Computed properties of SrPbCl6 (R-3m)

This crystal was built from SrPtBr6 (R-3m; itself a constructed crystal) by replacing Br by Cl, then replacing Pt by Pb.

Our DFT code relaxed the cell in r2SCAN+D3(BJ), with our DFT code's soft PAW datasets, plane waves to 500 eV, Gaussian smearing of 0.1 eV. A copy was also relaxed with the hybrid HSE06+D3 (VASP) and rVV10 (our DFT code).

Computing times, on virtual CPUs of a shared Intel Xeon server
Method | k-points | One run
r2SCAN+D3(BJ) (our DFT code) | 6×6×6 | 2 min on 1 CPU
r2SCAN+D3(BJ) (VASP) | 6×6×6 | not given
rVV10 (our DFT code) | 6×6×6 | 83 s on 1 CPU
r2SCAN+rVV10 (VASP) | 6×6×6 | not given
mTASK (VASP) | 6×6×6 | not given
HSE06+D3 (VASP) | 3×3×3 | not given
DD-PBE0 (our DFT code) | 4×4×4 | 1.9 min on 2 CPUs
One run is the wall time to compute the 8-atom cell from scratch, at fixed geometry with those k-points, plus any analysis of its bands, orbitals and charges, which differs between methods. One run of DD-PBE0 (our DFT code) leaves out the run for its permittivity. Semilocal runs correct the energies, forces and stresses of HSE06+D3 (VASP) for a coarse k-mesh, and a single run's time leaves them out.

A machine-learned potential finds that this structure, once disturbed, distorts and gains at least 40 meV per atom. Spin-orbit coupling is left out of the properties listed below, though the crystal holds Pb. HSE06+D3 (VASP): In tests on layered crystals, this functional mostly had a layer's own lattice within 1%, but put the layers 2 to 3% too far apart. The HSE06+D3 k-mesh is coarse, which can put its gap about 0.05 eV off.

Property | Method and value
Band gap (eV) | r2SCAN+D3(BJ) gives 1.37, HSE06+D3 gives 2.25, rVV10 gives 0.47
Formation energy (eV/atom) | r2SCAN+D3(BJ) gives −1.557, rVV10 gives −1.437
Volume per atom (Å³) | r2SCAN+D3(BJ) gives 34.25, HSE06+D3 gives 35.15, rVV10 gives 33.95
Harmonic-mean electron mass (m_e) | r2SCAN+D3(BJ) gives 0.331, HSE06+D3 gives 0.377, rVV10 gives 0.222
Highest TO phonon at Γ (cm⁻¹) | rVV10 gives 258

In r2SCAN+D3(BJ) the valence edge is mainly Cl p; the conduction edge is mainly Cl p and Pb s. The hybrid DD-PBE0 in our DFT code disagrees on the band gap, giving 2.94 eV.

At 0 K, rVV10 finds it unstable, with imaginary vibration at the zone centre (down to 47i cm⁻¹).

The crystal is trigonal (R-3m). Its primitive cell in POSCAR format:
SrPbCl6
1.0
5.6294 3.2501 2.496
-5.6294 3.2501 2.496
0 -6.5002 2.496
Cl Sr Pb
6 1 1
Direct
0.8109 0.5005 0.8109
0.1891 0.4995 0.1891
0.8109 0.8109 0.5005
0.1891 0.1891 0.4995
0.5005 0.8109 0.8109
0.4995 0.1891 0.1891
0 0 0
0.5 0.5 0.5